Relaxed crystal structures

HgCdTe2 (Pmc21), relaxed in r2SCAN+rVV10:
{"group": "Pmc2_1", "cell": {"a": 4.604, "b": 7.967, "c": 7.566}, "sites": [["Cd", "2a", 0, 0.3326, 0], ["Hg", "2b", 0.5, 0.8326, 0.0013], ["Te", "2a", 0, 0.3342, 0.3735], ["Te", "2b", 0.5, 0.8334, 0.3752]]}

HgCdTe2 (Cmmm), relaxed in r2SCAN+rVV10:
{"group": "Cmmm", "cell": {"a": 11.161, "b": 11.269, "c": 4.651}, "sites": [["Cd", "4g", 0.1765, 0, 0], ["Hg", "4j", 0, 0.3222, 0.5], ["Te", "4i", 0, 0.1844, 0], ["Te", "4h", 0.3153, 0, 0.5]]}

MgCdTe2 (Pmc21), relaxed in r2SCAN+rVV10:
{"group": "Pmc2_1", "cell": {"a": 4.588, "b": 7.911, "c": 7.497}, "sites": [["Mg", "2a", 0, 0.3331, 0], ["Cd", "2b", 0.5, 0.8328, 0.0014], ["Te", "2a", 0, 0.3366, 0.3717], ["Te", "2b", 0.5, 0.8296, 0.3789]]}
